Relaxed structures: Pnnm OsAs2(010) on Fd-3m Si(110)

5 cells of OsAs2(010) on 4 of Si(110), with [100] along [001]; the film is strained by +1.5% and +0.4% in the plane and −0.1% along its normal. The learned potential PET-MAD placed the film on the substrate, for up to three pairs of terminations. DFT then relaxed up to 6 Å on each side of the interface, with the rest of the substrate held and the rest of the film rigid, and the same atoms of each slab alone.

The interface (80 As, 8 H, 40 Os and 96 Si atoms), relaxed in r2SCAN+rVV10:
224
Lattice="0 5.431 0 -15.3612 0 0 0 0 60.48" pbc="T T F"
H -15.353 2.223 6.628
H -11.513 2.223 6.628
H -7.673 2.223 6.628
H -3.832 2.223 6.628
H -13.43 4.58 6.628
H -9.589 4.58 6.628
H -5.749 4.58 6.628
H -1.909 4.58 6.628
Si -13.434 0.02 7.844
Si -9.593 0.02 7.844
Si -5.753 0.02 7.844
Si -1.913 0.02 7.844
Si -15.353 1.355 7.845
Si -11.513 1.355 7.845
Si -7.672 1.355 7.845
Si -3.832 1.355 7.845
Si -15.355 2.723 9.744
Si -11.515 2.723 9.744
Si -7.675 2.723 9.744
Si -3.834 2.723 9.744
Si -13.434 4.077 9.743
Si -9.594 4.077 9.743
Si -5.754 4.077 9.743
Si -1.913 4.077 9.743
Si -13.439 0.004 11.658
Si -9.598 0.004 11.658
Si -5.758 0.004 11.658
Si -1.918 0.004 11.658
Si -15.357 1.359 11.656
Si -11.517 1.359 11.656
Si -7.677 1.359 11.656
Si -3.836 1.359 11.656
Si -11.521 2.716 13.571
Si -7.681 2.716 13.571
Si -3.84 2.716 13.571
Si 0 2.716 13.571
Si -13.441 4.073 13.571
Si -9.601 4.073 13.571
Si -5.76 4.073 13.571
Si -1.92 4.073 13.571
Si -13.441 0 15.491
Si -9.601 0 15.491
Si -5.76 0 15.491
Si -1.92 0 15.491
Si -11.521 1.358 15.491
Si -7.681 1.358 15.491
Si -3.84 1.358 15.491
Si 0 1.358 15.491
Si -11.521 2.716 17.411
Si -7.681 2.716 17.411
Si -3.84 2.716 17.411
Si 0 2.716 17.411
Si -13.441 4.073 17.411
Si -9.601 4.073 17.411
Si -5.76 4.073 17.411
Si -1.92 4.073 17.411
Si -13.441 0 19.332
Si -9.601 0 19.332
Si -5.76 0 19.332
Si -1.92 0 19.332
Si -11.521 1.358 19.332
Si -7.681 1.358 19.332
Si -3.84 1.358 19.332
Si 0 1.358 19.332
Si -11.521 2.716 21.252
Si -7.681 2.716 21.252
Si -3.84 2.716 21.252
Si 0 2.716 21.252
Si -13.441 4.073 21.252
Si -9.601 4.073 21.252
Si -5.76 4.073 21.252
Si -1.92 4.073 21.252
Si -13.441 0 23.172
Si -9.601 0 23.172
Si -5.76 0 23.172
Si -1.92 0 23.172
Si -11.521 1.358 23.172
Si -7.681 1.358 23.172
Si -3.84 1.358 23.172
Si 0 1.358 23.172
Si -11.538 2.737 25.038
Si -7.67 2.734 25.036
Si -3.825 2.713 25.105
Si -0.02 2.713 25.11
Si -9.603 4.047 25.065
Si -13.468 4.084 25.119
Si -5.742 4.077 25.112
Si -1.922 4.112 25.173
Si -11.493 1.301 26.863
Si -7.714 1.297 26.86
Si -3.871 1.369 27.041
Si -9.604 5.372 26.985
Si -13.419 0.002 27.067
Si -15.347 1.388 27.062
Si -5.795 5.42 27.057
Si -1.925 0.024 27.182
Si -11.417 2.737 28.647
Si -7.785 2.733 28.644
Si -4.021 2.846 28.87
Si -15.202 2.876 28.9
Si -9.599 4.155 29.011
Si -13.219 4.17 29.062
Si -5.983 4.164 29.057
Si -1.962 4.183 29.228
As -1.901 1.32 30.514
As -11.216 1.411 30.602
As -7.967 1.409 30.602
As -14.412 1.402 30.69
As -4.765 1.396 30.686
Os -12.79 5.088 31.296
Os -9.591 5.101 31.259
Os -6.393 5.085 31.291
Os -3.342 4.981 31.462
Os -0.459 4.979 31.473
As -11.16 3.329 32.18
As -8.02 3.329 32.179
As -1.906 3.148 32.254
As -14.229 3.278 32.261
As -4.942 3.28 32.254
As -12.659 0.545 33.626
As -6.519 0.546 33.624
As -9.589 0.563 33.601
As -3.447 0.492 33.677
As -0.372 0.491 33.68
Os -14.18 2.315 34.488
Os -11.128 2.342 34.452
Os -8.052 2.342 34.451
Os -4.998 2.318 34.486
Os -1.911 2.266 34.495
As -12.66 4.107 35.29
As -9.589 4.117 35.273
As -6.519 4.107 35.288
As -3.439 4.057 35.317
As -0.38 4.053 35.319
As -14.198 1.375 36.737
As -11.126 1.375 36.737
As -8.054 1.375 36.737
As -4.981 1.375 36.737
As -1.909 1.375 36.737
Os -12.662 5.025 37.562
Os -9.59 5.025 37.562
Os -6.518 5.025 37.562
Os -3.445 5.025 37.562
Os -0.373 5.025 37.562
As -14.198 3.244 38.389
As -11.126 3.244 38.389
As -8.053 3.244 38.389
As -4.981 3.244 38.389
As -1.909 3.244 38.389
As -12.662 0.527 39.833
As -9.59 0.527 39.833
As -6.517 0.527 39.833
As -3.445 0.527 39.833
As -0.373 0.527 39.833
Os -14.198 2.309 40.659
Os -11.126 2.309 40.659
Os -8.054 2.309 40.659
Os -4.981 2.309 40.659
Os -1.909 2.309 40.659
As -12.662 4.089 41.485
As -9.59 4.089 41.485
As -6.517 4.089 41.485
As -3.445 4.089 41.485
As -0.373 4.089 41.485
As -14.198 1.375 42.929
As -11.126 1.375 42.929
As -8.054 1.375 42.929
As -4.981 1.375 42.929
As -1.909 1.375 42.929
Os -12.662 5.025 43.755
Os -9.59 5.025 43.755
Os -6.518 5.025 43.755
Os -3.445 5.025 43.755
Os -0.373 5.025 43.755
As -14.198 3.244 44.582
As -11.126 3.244 44.582
As -8.053 3.244 44.582
As -4.981 3.244 44.582
As -1.909 3.244 44.582
As -12.662 0.527 46.026
As -9.59 0.527 46.026
As -6.517 0.527 46.026
As -3.445 0.527 46.026
As -0.373 0.527 46.026
Os -14.198 2.309 46.852
Os -11.126 2.309 46.852
Os -8.054 2.309 46.852
Os -4.981 2.309 46.852
Os -1.909 2.309 46.852
As -12.662 4.089 47.678
As -9.59 4.089 47.678
As -6.517 4.089 47.678
As -3.445 4.089 47.678
As -0.373 4.089 47.678
As -14.198 1.34 49.102
As -11.125 1.34 49.102
As -8.053 1.34 49.102
As -4.981 1.34 49.102
As -1.909 1.34 49.102
Os -12.662 5.033 49.937
Os -9.59 5.033 49.937
Os -6.517 5.033 49.937
Os -3.445 5.033 49.937
Os -0.373 5.033 49.937
As -14.196 3.239 50.735
As -11.124 3.239 50.735
As -8.052 3.239 50.735
As -4.979 3.239 50.735
As -1.907 3.239 50.735
As -12.658 0.569 52.228
As -9.586 0.569 52.228
As -6.514 0.569 52.228
As -3.441 0.569 52.228
As -0.369 0.569 52.228
Os -14.2 2.405 52.907
Os -11.127 2.405 52.907
Os -8.055 2.405 52.907
Os -4.983 2.405 52.907
Os -1.911 2.405 52.907
As -12.662 4.075 53.909
As -9.59 4.075 53.909
As -6.518 4.075 53.909
As -3.445 4.075 53.909
As -0.373 4.075 53.909

The strained slab of Pnnm OsAs2(010) alone (80 As and 40 Os atoms), relaxed in r2SCAN+rVV10:
120
Lattice="0 5.431 0 -15.3612 0 0 0 0 38.4" pbc="T T F"
As -14.213 1.276 7.479
As -11.141 1.276 7.479
As -8.069 1.276 7.479
As -4.997 1.276 7.479
As -1.925 1.276 7.479
Os -12.677 5.029 8.503
Os -9.605 5.029 8.503
Os -6.533 5.029 8.503
Os -3.461 5.029 8.503
Os -0.388 5.029 8.503
As -14.213 3.179 9.164
As -11.141 3.179 9.164
As -8.069 3.179 9.164
As -4.997 3.179 9.164
As -1.925 3.179 9.164
As -12.678 0.462 10.656
As -9.605 0.462 10.656
As -6.533 0.462 10.656
As -3.461 0.462 10.656
As -0.389 0.462 10.656
Os -14.214 2.244 11.465
Os -11.142 2.244 11.465
Os -8.07 2.244 11.465
Os -4.997 2.244 11.465
Os -1.925 2.244 11.465
As -12.678 4.004 12.293
As -9.606 4.004 12.293
As -6.533 4.004 12.293
As -3.461 4.004 12.293
As -0.389 4.004 12.293
As -14.212 1.31 13.728
As -11.14 1.31 13.728
As -8.068 1.31 13.728
As -4.995 1.31 13.728
As -1.923 1.31 13.728
Os -12.676 4.96 14.553
Os -9.604 4.96 14.553
Os -6.532 4.96 14.553
Os -3.459 4.96 14.553
Os -0.387 4.96 14.553
As -14.212 3.179 15.38
As -11.14 3.179 15.38
As -8.068 3.179 15.38
As -4.995 3.179 15.38
As -1.923 3.179 15.38
As -12.676 0.462 16.824
As -9.604 0.462 16.824
As -6.531 0.462 16.824
As -3.459 0.462 16.824
As -0.387 0.462 16.824
Os -14.212 2.243 17.65
Os -11.14 2.243 17.65
Os -8.068 2.243 17.65
Os -4.995 2.243 17.65
Os -1.923 2.243 17.65
As -12.676 4.024 18.476
As -9.604 4.024 18.476
As -6.531 4.024 18.476
As -3.459 4.024 18.476
As -0.387 4.024 18.476
As -14.212 1.31 19.921
As -11.14 1.31 19.921
As -8.068 1.31 19.921
As -4.995 1.31 19.921
As -1.923 1.31 19.921
Os -12.676 4.96 20.746
Os -9.604 4.96 20.746
Os -6.532 4.96 20.746
Os -3.459 4.96 20.746
Os -0.387 4.96 20.746
As -14.212 3.179 21.573
As -11.14 3.179 21.573
As -8.068 3.179 21.573
As -4.995 3.179 21.573
As -1.923 3.179 21.573
As -12.676 0.462 23.017
As -9.604 0.462 23.017
As -6.531 0.462 23.017
As -3.459 0.462 23.017
As -0.387 0.462 23.017
Os -14.212 2.243 23.843
Os -11.14 2.243 23.843
Os -8.068 2.243 23.843
Os -4.995 2.243 23.843
Os -1.923 2.243 23.843
As -12.676 4.024 24.669
As -9.604 4.024 24.669
As -6.531 4.024 24.669
As -3.459 4.024 24.669
As -0.387 4.024 24.669
As -14.212 1.275 26.093
As -11.139 1.275 26.093
As -8.067 1.275 26.093
As -4.995 1.275 26.093
As -1.923 1.275 26.093
Os -12.676 4.968 26.927
Os -9.604 4.968 26.927
Os -6.531 4.968 26.927
Os -3.459 4.968 26.927
Os -0.387 4.968 26.927
As -14.21 3.174 27.726
As -11.138 3.174 27.726
As -8.066 3.174 27.726
As -4.993 3.174 27.726
As -1.921 3.174 27.726
As -12.672 0.504 29.22
As -9.6 0.504 29.22
As -6.528 0.504 29.22
As -3.455 0.504 29.22
As -0.383 0.504 29.22
Os -14.214 2.34 29.898
Os -11.142 2.34 29.898
Os -8.069 2.34 29.898
Os -4.997 2.34 29.898
Os -1.925 2.34 29.898
As -12.676 4.01 30.9
As -9.604 4.01 30.9
As -6.532 4.01 30.9
As -3.459 4.01 30.9
As -0.387 4.01 30.9
